Relaxed crystal structures

CoAsO4 (Cmmm), relaxed in r2SCAN:
{"group": "Cmmm", "cell": {"a": 5.99, "b": 6.175, "c": 2.879}, "sites": [["Co", "2a", 0, 0, 0], ["As", "2c", 0.5, 0, 0.5], ["O", "4h", 0.2006, 0, 0.5], ["O", "4i", 0, 0.3084, 0]]}
